Relaxed structures from a DFT study of these cases:
- RuO4 adsorbed on a full inhibitor layer of (dimethylamino)trimethylsilane (bound by SiMe3(NMe2) → SiC5H14N* + ½ H2; 1.9 per nm²), less one molecule per cell, on bare Ru(0001)
- the reaction RuO4 → RuO3* + O* at a full inhibitor layer of (dimethylamino)trimethylsilane (bound by SiMe3(NMe2) → SiC5H14N* + ½ H2; 1.9 per nm²), less one molecule per cell, on bare Ru(0001)
- the reaction RuO4 → RuO3* + O* at a full inhibitor layer of (dimethylamino)trimethylsilane (bound by SiMe3(NMe2) → SiC5H14N* + ½ H2; 1.9 per nm²) on bare Ru(0001)
- RuO4 adsorbed on a full inhibitor layer of (dimethylamino)trimethylsilane (bound by SiMe3(NMe2) → SiC5H14N* + ½ H2; 1.9 per nm²) on bare Ru(0001)

They can include metastable forms and reference structures, such as a clean host or a free molecule. Learned potentials proposed many of the starting structures, and made any amorphous part.

A slab (C15H42N3O4Ru101Si3), relaxed in r2SCAN+rVV10 with the first 50 atoms held:
168
Lattice="13.485 0 0 -6.7425 11.6784 0 0 0 25" pbc="T T F"
Ru 0 1.557 6
Ru 2.697 1.557 6
Ru 5.394 1.557 6
Ru 8.091 1.557 6
Ru 10.788 1.557 6
Ru -1.349 3.893 6
Ru 1.348 3.893 6
Ru 4.045 3.893 6
Ru 6.742 3.893 6
Ru 9.439 3.893 6
Ru -2.697 6.229 6
Ru 0 6.229 6
Ru 2.697 6.229 6
Ru 5.394 6.229 6
Ru 8.091 6.229 6
Ru -4.046 8.564 6
Ru -1.349 8.564 6
Ru 1.348 8.564 6
Ru 4.045 8.564 6
Ru 6.742 8.564 6
Ru -5.394 10.9 6
Ru -2.697 10.9 6
Ru 0 10.9 6
Ru 2.697 10.9 6
Ru 5.394 10.9 6
Ru 1.348 0.779 8.126
Ru 4.045 0.779 8.126
Ru 6.742 0.779 8.126
Ru 9.439 0.779 8.126
Ru 12.136 0.779 8.126
Ru 0 3.114 8.126
Ru 2.697 3.114 8.126
Ru 5.394 3.114 8.126
Ru 8.091 3.114 8.126
Ru 10.788 3.114 8.126
Ru -1.349 5.45 8.126
Ru 1.348 5.45 8.126
Ru 4.045 5.45 8.126
Ru 6.742 5.45 8.126
Ru 9.439 5.45 8.126
Ru -2.697 7.786 8.126
Ru 0 7.786 8.126
Ru 2.697 7.786 8.126
Ru 5.394 7.786 8.126
Ru 8.091 7.786 8.126
Ru -4.046 10.121 8.126
Ru -1.349 10.121 8.126
Ru 1.348 10.121 8.126
Ru 4.045 10.121 8.126
Ru 6.742 10.121 8.126
Ru 8.098 1.55 10.241
Ru 0.005 1.566 10.25
Ru 5.378 1.55 10.245
Ru 10.785 1.554 10.247
Ru 8.086 6.22 10.236
Ru -4.047 8.565 10.223
Ru 4.041 8.563 10.238
Ru 6.733 8.565 10.226
Ru 2.692 10.887 10.246
Ru 5.394 10.902 10.249
Ru 2.696 1.558 10.266
Ru -1.346 3.891 10.254
Ru 1.331 3.894 10.26
Ru 4.047 3.9 10.252
Ru 6.736 3.916 10.26
Ru 9.428 3.887 10.26
Ru -2.69 6.225 10.256
Ru 0.01 6.219 10.254
Ru 2.701 6.226 10.252
Ru 5.402 6.22 10.251
Ru -1.345 8.565 10.269
Ru 1.348 8.57 10.256
Ru -5.386 10.915 10.253
Ru -2.688 10.908 10.272
Ru 0.007 10.881 10.273
Ru 12.129 0.749 12.271
Ru 1.343 0.755 12.34
Ru 6.741 0.826 12.272
Ru 9.48 0.771 12.287
Ru 2.683 3.146 12.311
Ru 5.448 3.116 12.295
Ru 8.09 3.091 12.314
Ru 10.745 3.129 12.275
Ru -1.363 5.445 12.285
Ru 9.474 5.417 12.277
Ru 1.366 5.46 12.28
Ru 4.06 5.473 12.285
Ru 2.726 7.746 12.275
Ru -2.722 7.771 12.311
Ru 0.008 7.756 12.314
Ru 5.386 7.802 12.266
Ru 8.11 7.804 12.285
Ru -4.052 10.088 12.302
Ru 4.095 10.112 12.277
Ru 6.719 10.117 12.275
Ru 4.068 0.82 12.398
Ru -0.07 3.115 12.388
Ru 6.789 5.55 12.41
Ru -1.319 10.096 12.379
Ru 1.407 10.102 12.379
O 6.606 2.228 13.867
C -4.269 8.349 14.013
H 3.243 3.442 14.173
O 4.262 1.176 14.338
H 0.056 7.071 14.287
H -3.292 7.847 14.284
H -4.192 9.411 14.37
H 9.647 0.199 14.489
C 1.338 0.593 14.469
C -1.307 9.988 14.532
H 12.1 1.088 14.596
H 3.82 9.796 14.649
N 1.728 10.13 14.623
H 11.027 2.512 14.651
N -0.385 2.973 14.653
N 7.076 6.037 14.717
H 2.843 8.314 14.722
H 2.286 0.155 14.799
H 7.902 0.492 14.787
H -1.594 4.695 14.811
H -2.039 9.233 14.838
H -6.218 11.625 14.817
H 7.349 3.95 14.928
H 2.056 4.569 14.893
H 8.844 4.886 14.936
H 5.159 6.917 14.91
H 6.077 9.237 14.93
H -1.693 10.944 14.874
C 11.976 2.096 15.021
C 2.463 3.56 14.971
H 5.182 5.145 15.016
C 1.997 11.525 15.023
H 0.132 4.984 15.058
C 2.901 9.352 15.065
Si 1.173 2.248 15.25
Si 7.954 7.588 15.203
C -0.674 4.287 15.255
C 7.804 4.871 15.278
C 5.71 6.057 15.295
C 0.267 7.567 15.259
Si 0.216 9.436 15.381
Ru 5.581 1.863 15.454
H 1.189 7.117 15.634
C 6.736 8.9 15.736
H 3.14 3.555 15.834
H -0.555 7.231 15.905
H 11.898 1.995 16.113
H 7.316 9.762 16.077
H 2.206 11.602 16.098
H 2.992 9.366 16.161
O 5.11 3.293 16.274
H -0.821 4.199 16.34
O 6.266 0.624 16.411
H 7.777 4.878 16.373
H 5.744 6.096 16.393
H -3.71 6.485 16.546
H 6.123 8.56 16.574
C 8.958 7.183 16.739
C 1.041 2.084 17.119
H -4.086 8.123 17.084
C 0.359 9.675 17.24
H 0.275 1.375 17.44
H 2.003 1.705 17.477
H 0.699 10.662 17.545
H 0.866 3.036 17.628
H 8.354 6.78 17.556
H 1.009 8.913 17.68
H -0.637 9.544 17.675

A slab (C15H42N3O4Ru101Si3), relaxed in r2SCAN+rVV10 with the first 50 atoms held:
168
Lattice="13.485 0 0 -6.7425 11.6784 0 0 0 25" pbc="T T F"
Ru 0 1.557 6
Ru 2.697 1.557 6
Ru 5.394 1.557 6
Ru 8.091 1.557 6
Ru 10.788 1.557 6
Ru -1.349 3.893 6
Ru 1.348 3.893 6
Ru 4.045 3.893 6
Ru 6.742 3.893 6
Ru 9.439 3.893 6
Ru -2.697 6.229 6
Ru 0 6.229 6
Ru 2.697 6.229 6
Ru 5.394 6.229 6
Ru 8.091 6.229 6
Ru -4.046 8.564 6
Ru -1.349 8.564 6
Ru 1.348 8.564 6
Ru 4.045 8.564 6
Ru 6.742 8.564 6
Ru -5.394 10.9 6
Ru -2.697 10.9 6
Ru 0 10.9 6
Ru 2.697 10.9 6
Ru 5.394 10.9 6
Ru 1.348 0.779 8.126
Ru 4.045 0.779 8.126
Ru 6.742 0.779 8.126
Ru 9.439 0.779 8.126
Ru 12.136 0.779 8.126
Ru 0 3.114 8.126
Ru 2.697 3.114 8.126
Ru 5.394 3.114 8.126
Ru 8.091 3.114 8.126
Ru 10.788 3.114 8.126
Ru -1.349 5.45 8.126
Ru 1.348 5.45 8.126
Ru 4.045 5.45 8.126
Ru 6.742 5.45 8.126
Ru 9.439 5.45 8.126
Ru -2.697 7.786 8.126
Ru 0 7.786 8.126
Ru 2.697 7.786 8.126
Ru 5.394 7.786 8.126
Ru 8.091 7.786 8.126
Ru -4.046 10.121 8.126
Ru -1.349 10.121 8.126
Ru 1.348 10.121 8.126
Ru 4.045 10.121 8.126
Ru 6.742 10.121 8.126
Ru 2.701 1.554 10.233
Ru 5.395 1.563 10.248
Ru -1.346 3.896 10.248
Ru 6.738 3.892 10.249
Ru -2.691 6.224 10.249
Ru -1.352 8.56 10.233
Ru 4.041 8.562 10.249
Ru 6.741 8.571 10.235
Ru 2.699 10.896 10.249
Ru 5.389 10.897 10.248
Ru 0.012 1.574 10.255
Ru 8.093 1.555 10.259
Ru 10.786 1.56 10.26
Ru 1.343 3.889 10.263
Ru 4.045 3.898 10.25
Ru 9.438 3.892 10.258
Ru 0.004 6.226 10.251
Ru 2.697 6.227 10.261
Ru 5.4 6.225 10.264
Ru 8.072 6.231 10.255
Ru -4.063 8.575 10.261
Ru 1.348 8.57 10.263
Ru -5.376 10.911 10.261
Ru -2.697 10.877 10.261
Ru 0.009 10.881 10.255
Ru 1.292 0.793 12.324
Ru 4.04 0.781 12.275
Ru 6.718 0.775 12.308
Ru 9.459 0.798 12.292
Ru 12.154 0.756 12.307
Ru 2.711 3.116 12.305
Ru 5.36 3.099 12.273
Ru 8.1 3.085 12.293
Ru 10.76 3.121 12.292
Ru -1.342 5.485 12.274
Ru 1.366 5.472 12.292
Ru 4.018 5.45 12.291
Ru 9.451 5.473 12.307
Ru 8.11 7.729 12.323
Ru -2.687 7.789 12.277
Ru 0 7.773 12.304
Ru 2.713 7.761 12.29
Ru 5.384 7.793 12.304
Ru 4.076 10.1 12.272
Ru 6.744 10.113 12.279
Ru -1.307 10.162 12.325
Ru -0.047 3.174 12.393
Ru 6.717 5.382 12.393
Ru -4.043 10.121 12.44
Ru 1.427 10.125 12.396
C 0.191 0.455 14.131
C 8.949 6.942 14.134
C -1.045 11.283 14.133
H 6.382 0.518 14.242
H 12.543 0.589 14.241
H 9.4 5.895 14.242
O -4.048 10.119 14.36
H 2.72 3.241 14.477
H 0.095 7.696 14.482
H 5.275 7.744 14.483
H 7.171 3.078 14.649
H 11.214 3.922 14.648
H -3.769 7.573 14.611
H -6.39 11.153 14.61
H -1.974 11.633 14.61
N -0.262 3.268 14.677
N 6.738 5.146 14.677
N 1.616 10.262 14.679
H 3.194 11.666 14.66
H 1.21 4.801 14.831
H 4.675 5.658 14.831
H 2.2 8.218 14.833
H 8.326 0.711 14.855
H 11.403 2.168 14.858
H 5.033 3.925 14.896
H 8.599 4.115 14.855
H -0.471 5.354 14.899
H 3.523 9.393 14.903
C -1.664 3.138 15.129
C 7.55 3.995 15.128
C 2.208 11.539 15.133
H 3.219 1.682 15.197
Si 0.743 1.864 15.249
C 0.215 4.56 15.214
C 5.38 4.915 15.213
H -1.505 8.05 15.197
H 6.378 8.953 15.202
C 2.492 9.199 15.217
C 2.499 2.496 15.267
Si 7.454 6.716 15.252
C 6.031 7.924 15.273
C -0.44 8.263 15.271
Si -0.104 10.099 15.25
Ru -4.044 10.122 16.139
H 2.683 3.012 16.218
H -1.737 3.268 16.216
H 7.476 3.867 16.216
H -0.09 7.846 16.223
H 5.494 7.826 16.224
H 2.348 11.539 16.222
H 0.242 4.545 16.313
H 5.38 4.944 16.312
H 2.463 9.183 16.316
O -3.095 8.771 16.649
O -5.689 9.977 16.648
O -3.347 11.621 16.64
C 0.265 1.497 17.019
C 8.012 6.483 17.021
C -0.182 10.698 17.02
H 6.673 0.103 17.102
H 12.758 1.048 17.102
H 8.894 5.844 17.103
H 0.98 0.782 17.432
H 8.279 7.459 17.433
H -1.161 10.441 17.431
H 0.295 2.396 17.642
H 7.218 6.063 17.646
H 0.578 10.22 17.646

A slab (C15H42N3O4Ru101Si3, net moment 0.6 μB), relaxed in r2SCAN+rVV10 with the first 50 atoms held:
168
Lattice="13.485 0 0 -6.7425 11.6784 0 0 0 25" pbc="T T F"
Ru 0 1.557 6
Ru 2.697 1.557 6
Ru 5.394 1.557 6
Ru 8.091 1.557 6
Ru 10.788 1.557 6
Ru -1.349 3.893 6
Ru 1.348 3.893 6
Ru 4.045 3.893 6
Ru 6.742 3.893 6
Ru 9.439 3.893 6
Ru -2.697 6.229 6
Ru 0 6.229 6
Ru 2.697 6.229 6
Ru 5.394 6.229 6
Ru 8.091 6.229 6
Ru -4.046 8.564 6
Ru -1.349 8.564 6
Ru 1.348 8.564 6
Ru 4.045 8.564 6
Ru 6.742 8.564 6
Ru -5.394 10.9 6
Ru -2.697 10.9 6
Ru 0 10.9 6
Ru 2.697 10.9 6
Ru 5.394 10.9 6
Ru 1.348 0.779 8.126
Ru 4.045 0.779 8.126
Ru 6.742 0.779 8.126
Ru 9.439 0.779 8.126
Ru 12.136 0.779 8.126
Ru 0 3.114 8.126
Ru 2.697 3.114 8.126
Ru 5.394 3.114 8.126
Ru 8.091 3.114 8.126
Ru 10.788 3.114 8.126
Ru -1.349 5.45 8.126
Ru 1.348 5.45 8.126
Ru 4.045 5.45 8.126
Ru 6.742 5.45 8.126
Ru 9.439 5.45 8.126
Ru -2.697 7.786 8.126
Ru 0 7.786 8.126
Ru 2.697 7.786 8.126
Ru 5.394 7.786 8.126
Ru 8.091 7.786 8.126
Ru -4.046 10.121 8.126
Ru -1.349 10.121 8.126
Ru 1.348 10.121 8.126
Ru 4.045 10.121 8.126
Ru 6.742 10.121 8.126
Ru 0.005 1.566 10.249
Ru 5.378 1.55 10.245
Ru 8.097 1.55 10.241
Ru 10.785 1.554 10.248
Ru 8.086 6.22 10.236
Ru -4.047 8.565 10.223
Ru 4.041 8.563 10.238
Ru 6.733 8.565 10.226
Ru 2.692 10.887 10.246
Ru 5.393 10.903 10.249
Ru 2.697 1.558 10.266
Ru -1.346 3.891 10.254
Ru 1.331 3.894 10.26
Ru 4.047 3.9 10.252
Ru 6.736 3.916 10.26
Ru 9.429 3.887 10.26
Ru -2.69 6.225 10.256
Ru 0.01 6.219 10.254
Ru 2.701 6.226 10.251
Ru 5.402 6.221 10.251
Ru -1.346 8.564 10.268
Ru 1.348 8.57 10.256
Ru -5.387 10.915 10.252
Ru -2.688 10.908 10.271
Ru 0.007 10.881 10.272
Ru 1.342 0.754 12.339
Ru 6.741 0.828 12.273
Ru 9.479 0.771 12.288
Ru 12.129 0.75 12.271
Ru 2.684 3.145 12.312
Ru 5.449 3.117 12.294
Ru 8.089 3.091 12.315
Ru 10.745 3.129 12.276
Ru -1.363 5.445 12.285
Ru 9.474 5.417 12.277
Ru 1.366 5.461 12.28
Ru 4.06 5.473 12.285
Ru 2.726 7.747 12.275
Ru -2.722 7.771 12.311
Ru 0.008 7.757 12.314
Ru 5.386 7.803 12.267
Ru 8.111 7.805 12.285
Ru -4.051 10.089 12.301
Ru 4.095 10.112 12.277
Ru 6.718 10.117 12.274
Ru 4.065 0.819 12.397
Ru -0.069 3.115 12.387
Ru 6.789 5.55 12.411
Ru -1.318 10.097 12.377
Ru 1.406 10.103 12.379
O 6.603 2.227 13.861
C -4.268 8.35 14.013
H 3.249 3.444 14.167
O 4.256 1.179 14.329
H 0.054 7.07 14.284
H -3.29 7.851 14.284
H -4.194 9.412 14.371
H 9.642 0.204 14.487
C 1.34 0.59 14.466
C -1.305 9.996 14.528
H 12.104 1.088 14.596
H 11.033 2.514 14.647
H 3.819 9.8 14.649
N 1.727 10.132 14.623
N -0.379 2.972 14.65
N 7.081 6.036 14.716
H 2.843 8.317 14.723
H 2.288 0.151 14.795
H 7.895 0.493 14.792
H -1.586 4.695 14.809
H -2.043 9.249 14.837
H -6.217 11.624 14.817
H 7.351 3.948 14.931
H 2.063 4.568 14.897
H 8.849 4.883 14.932
H 5.161 6.914 14.91
H 6.082 9.236 14.932
H -1.683 10.957 14.868
C 11.981 2.097 15.019
C 2.47 3.558 14.967
H 5.188 5.141 15.02
C 1.993 11.528 15.023
H 0.141 4.983 15.055
C 2.9 9.355 15.065
Si 1.18 2.246 15.247
Si 7.958 7.586 15.205
C -0.666 4.286 15.252
C 7.809 4.87 15.277
C 5.715 6.055 15.295
C 0.264 7.569 15.255
Si 0.213 9.438 15.38
Ru 5.574 1.865 15.461
H 1.187 7.12 15.629
C 6.741 8.899 15.738
H 3.152 3.547 15.826
H -0.556 7.231 15.902
H 11.901 1.999 16.111
H 7.321 9.761 16.08
H 2.205 11.605 16.097
H 2.991 9.37 16.161
O 5.126 3.297 16.302
H -0.813 4.199 16.338
O 6.275 0.639 16.431
H 7.786 4.879 16.372
H 5.75 6.094 16.393
H -3.699 6.486 16.54
H 6.127 8.558 16.575
C 8.967 7.18 16.738
C 1.048 2.08 17.116
H -4.079 8.12 17.085
C 0.348 9.673 17.239
H 0.281 1.371 17.435
H 2.01 1.7 17.473
H 0.687 10.659 17.546
H 0.874 3.032 17.625
H 8.367 6.772 17.555
H 0.995 8.91 17.681
H -0.649 9.542 17.669

A slab (C15H42N3Ru100Si3), relaxed in r2SCAN+rVV10 with the first 50 atoms held:
163
Lattice="13.485 0 0 -6.7425 11.6784 0 0 0 25" pbc="T T F"
Ru 0 1.557 6
Ru 2.697 1.557 6
Ru 5.394 1.557 6
Ru 8.091 1.557 6
Ru 10.788 1.557 6
Ru -1.349 3.893 6
Ru 1.348 3.893 6
Ru 4.045 3.893 6
Ru 6.742 3.893 6
Ru 9.439 3.893 6
Ru -2.697 6.229 6
Ru 0 6.229 6
Ru 2.697 6.229 6
Ru 5.394 6.229 6
Ru 8.091 6.229 6
Ru -4.046 8.564 6
Ru -1.349 8.564 6
Ru 1.348 8.564 6
Ru 4.045 8.564 6
Ru 6.742 8.564 6
Ru -5.394 10.9 6
Ru -2.697 10.9 6
Ru 0 10.9 6
Ru 2.697 10.9 6
Ru 5.394 10.9 6
Ru 1.348 0.779 8.126
Ru 4.045 0.779 8.126
Ru 6.742 0.779 8.126
Ru 9.439 0.779 8.126
Ru 12.136 0.779 8.126
Ru 0 3.114 8.126
Ru 2.697 3.114 8.126
Ru 5.394 3.114 8.126
Ru 8.091 3.114 8.126
Ru 10.788 3.114 8.126
Ru -1.349 5.45 8.126
Ru 1.348 5.45 8.126
Ru 4.045 5.45 8.126
Ru 6.742 5.45 8.126
Ru 9.439 5.45 8.126
Ru -2.697 7.786 8.126
Ru 0 7.786 8.126
Ru 2.697 7.786 8.126
Ru 5.394 7.786 8.126
Ru 8.091 7.786 8.126
Ru -4.046 10.121 8.126
Ru -1.349 10.121 8.126
Ru 1.348 10.121 8.126
Ru 4.045 10.121 8.126
Ru 6.742 10.121 8.126
Ru 10.784 1.56 10.228
Ru 4.043 3.885 10.245
Ru 6.73 3.898 10.248
Ru 0.009 6.23 10.232
Ru 8.085 6.221 10.236
Ru 6.747 8.537 10.243
Ru -4.04 8.558 10.245
Ru -1.336 8.562 10.229
Ru -5.375 10.898 10.237
Ru -2.691 10.913 10.207
Ru -0.017 1.566 10.267
Ru 2.695 1.552 10.267
Ru 5.394 1.559 10.258
Ru 8.089 1.551 10.253
Ru -1.348 3.881 10.254
Ru 1.341 3.89 10.255
Ru 9.44 3.899 10.253
Ru -2.712 6.233 10.261
Ru 2.694 6.225 10.251
Ru 5.409 6.23 10.255
Ru 1.351 8.567 10.254
Ru 4.046 8.564 10.256
Ru 0.012 10.896 10.258
Ru 2.692 10.897 10.256
Ru 5.381 10.912 10.267
Ru 1.323 0.806 12.33
Ru 4.042 0.769 12.297
Ru 6.723 0.794 12.288
Ru 9.465 0.799 12.281
Ru 2.717 3.107 12.292
Ru 5.36 3.071 12.289
Ru 8.106 3.08 12.282
Ru 10.754 3.117 12.288
Ru 9.472 5.441 12.291
Ru -1.373 5.453 12.275
Ru 1.368 5.481 12.274
Ru 4.019 5.457 12.284
Ru -2.656 7.759 12.32
Ru -0.016 7.806 12.346
Ru 2.722 7.76 12.292
Ru 5.344 7.778 12.304
Ru -4.098 10.109 12.32
Ru -1.381 10.118 12.3
Ru 4.045 10.109 12.292
Ru 6.747 10.075 12.276
Ru 12.17 0.77 12.366
Ru -0.007 3.18 12.399
Ru 6.735 5.385 12.4
Ru 1.382 10.133 12.393
Ru 8.07 7.777 12.509
C -5.208 9.353 13.849
C -1.052 8.647 14.062
H 7.246 9.765 14.132
C -0.279 0.595 14.246
H -1.46 9.733 14.17
H 0.864 0.63 14.294
H -1.884 8.051 14.502
N 6.74 5.191 14.605
H -0.377 5.533 14.638
Si 7.497 6.881 14.645
H 8.176 0.658 14.729
N -0.027 3.452 14.724
H 8.599 4.186 14.731
H 1.807 4.507 14.72
N 1.361 10.226 14.715
H 6.229 11.307 14.706
H 10.335 2.499 14.808
H 7.166 3.135 14.797
H -1.84 4.543 14.809
H 4.718 5.795 14.819
H -4.701 9.36 14.821
H 3.335 10.955 14.818
H -0.206 11.665 14.82
H 4.996 4.043 14.887
H 2.042 7.036 14.93
H 3.203 9.194 14.925
H 1.969 2.761 14.956
C 7.581 4.102 15.117
C -0.799 4.642 15.124
C 1.359 3.633 15.209
C 5.401 5.02 15.182
H 5.325 8.079 15.172
C 2.742 10.131 15.235
C 0.827 11.531 15.162
Si 0.332 8.848 15.306
Si -0.763 1.945 15.397
H 9.769 6.034 15.362
C 10.896 2.193 15.699
C 6.251 7.845 15.708
C 8.992 6.667 15.798
C 1.44 7.418 15.76
H 10.474 1.237 16.024
H -4.044 7.647 15.978
H 6.691 8.791 16.03
H 0.829 6.597 16.138
H 7.617 4.118 16.216
H -0.766 4.794 16.214
H 1.38 3.789 16.296
H 5.441 5.065 16.28
H 2.76 10.204 16.334
H 0.856 11.619 16.257
H 10.724 2.92 16.498
H 5.992 7.279 16.607
H 2.107 7.723 16.573
H 8.7 6.249 16.767
H -1.173 10.181 16.819
C -0.458 9.364 16.934
H 1.033 1.393 17.068
C -0.031 1.636 17.103
H -1.005 8.505 17.334
H 12.938 0.78 17.55
H 0.278 9.657 17.688
H -0.165 2.483 17.782

A slab (C15H42N3O4Ru101Si3), relaxed in r2SCAN+rVV10 with the first 50 atoms held:
168
Lattice="13.485 0 0 -6.7425 11.6784 0 0 0 25" pbc="T T F"
Ru 0 1.557 6
Ru 2.697 1.557 6
Ru 5.394 1.557 6
Ru 8.091 1.557 6
Ru 10.788 1.557 6
Ru -1.349 3.893 6
Ru 1.348 3.893 6
Ru 4.045 3.893 6
Ru 6.742 3.893 6
Ru 9.439 3.893 6
Ru -2.697 6.229 6
Ru 0 6.229 6
Ru 2.697 6.229 6
Ru 5.394 6.229 6
Ru 8.091 6.229 6
Ru -4.046 8.564 6
Ru -1.349 8.564 6
Ru 1.348 8.564 6
Ru 4.045 8.564 6
Ru 6.742 8.564 6
Ru -5.394 10.9 6
Ru -2.697 10.9 6
Ru 0 10.9 6
Ru 2.697 10.9 6
Ru 5.394 10.9 6
Ru 1.348 0.779 8.126
Ru 4.045 0.779 8.126
Ru 6.742 0.779 8.126
Ru 9.439 0.779 8.126
Ru 12.136 0.779 8.126
Ru 0 3.114 8.126
Ru 2.697 3.114 8.126
Ru 5.394 3.114 8.126
Ru 8.091 3.114 8.126
Ru 10.788 3.114 8.126
Ru -1.349 5.45 8.126
Ru 1.348 5.45 8.126
Ru 4.045 5.45 8.126
Ru 6.742 5.45 8.126
Ru 9.439 5.45 8.126
Ru -2.697 7.786 8.126
Ru 0 7.786 8.126
Ru 2.697 7.786 8.126
Ru 5.394 7.786 8.126
Ru 8.091 7.786 8.126
Ru -4.046 10.121 8.126
Ru -1.349 10.121 8.126
Ru 1.348 10.121 8.126
Ru 4.045 10.121 8.126
Ru 6.742 10.121 8.126
Ru 8.085 1.549 10.249
Ru 2.686 1.583 10.213
Ru -1.343 3.89 10.249
Ru 4.042 3.909 10.233
Ru -0.006 6.221 10.242
Ru 8.088 6.23 10.248
Ru -4.059 8.544 10.247
Ru -1.337 8.576 10.249
Ru 1.353 8.571 10.25
Ru 4.041 8.567 10.241
Ru -2.687 10.889 10.233
Ru 0.012 1.556 10.261
Ru 5.395 1.557 10.256
Ru 10.783 1.558 10.253
Ru 1.342 3.889 10.267
Ru 6.734 3.91 10.267
Ru 9.444 3.892 10.259
Ru -2.692 6.224 10.261
Ru 2.709 6.232 10.259
Ru 5.402 6.225 10.28
Ru 6.739 8.56 10.256
Ru -5.399 10.918 10.258
Ru 0.018 10.906 10.257
Ru 2.69 10.888 10.257
Ru 5.383 10.894 10.252
Ru 4.038 0.696 12.304
Ru 6.727 0.837 12.333
Ru 9.459 0.788 12.289
Ru 12.08 0.783 12.271
Ru 2.642 3.123 12.346
Ru 8.134 3.108 12.274
Ru 10.779 3.108 12.287
Ru -1.333 5.44 12.287
Ru 9.476 5.437 12.281
Ru 1.319 5.457 12.281
Ru 4.04 5.546 12.344
Ru 0.023 7.748 12.275
Ru -2.627 7.8 12.311
Ru 2.72 7.751 12.285
Ru 5.373 7.79 12.304
Ru 8.124 7.798 12.332
Ru -4.039 10.08 12.263
Ru -1.345 10.09 12.325
Ru 4.044 10.125 12.289
Ru 6.731 10.153 12.31
Ru 1.295 0.746 12.39
Ru -0.03 3.115 12.409
Ru 5.477 3.083 12.389
Ru 6.812 5.487 12.421
Ru 1.358 10.115 12.396
O 4.024 3.979 13.509
O 2.801 1.582 13.729
O 6.158 1.948 14.037
C -6.141 11.559 14.223
C -1.584 9.191 14.277
H 6.602 10.714 14.314
C 8.565 8.048 14.405
H -1.992 8.147 14.359
H 4.994 7.922 14.591
H 8.845 0.359 14.733
Ru 4.502 1.27 14.675
N -0.034 2.966 14.743
H 8.108 3.659 14.719
H 9.141 5.112 14.692
H 0.836 6.847 14.668
H -3.957 7.6 14.679
H -4.874 9.095 14.739
N 1.37 10.048 14.696
H 3.48 10.022 14.745
H -5.201 11.198 14.669
H 11.337 3.233 14.832
H 1.179 4.696 14.81
N 7.043 5.495 14.77
H 2.726 8.414 14.762
H -2.328 9.84 14.758
H -1.193 4.724 14.871
H 10.98 0.878 14.981
H 7.124 0.204 15.1
H 2.062 3.191 15.099
C 8.223 4.677 15.115
C 2.635 9.436 15.137
C -1.234 3.687 15.225
H 5.797 3.848 15.228
H 4.968 5.405 15.2
C 1.354 11.422 15.248
C 1.129 3.714 15.289
Si -0.059 1.226 15.36
Si 7.282 7.185 15.395
Si -0.062 9.104 15.352
C 5.887 4.901 15.486
C 5.617 8.018 15.495
C 0.475 7.329 15.583
H 5.759 9.087 15.675
C 11.665 0.814 15.831
H -0.395 6.761 15.929
O 4.41 0.259 16.026
H 8.346 4.599 16.204
H 2.713 9.424 16.236
H 4.908 11.458 16.188
H -1.275 3.694 16.325
H 1.256 7.242 16.343
H 5.031 7.608 16.324
H 1.59 11.411 16.319
H 1.013 3.865 16.369
H 11.284 1.449 16.634
H 6.03 4.98 16.572
H 2.04 1.324 16.727
C 0.974 1.174 16.916
C -0.39 9.721 17.087
H -0.75 10.747 17.128
H 8.918 6.692 17.236
C 7.892 7.063 17.174
H 0.863 0.177 17.353
H -1.17 9.086 17.519
H 7.896 8.076 17.587
H 0.648 1.901 17.665
H 0.498 9.62 17.717
H 7.266 6.451 17.827
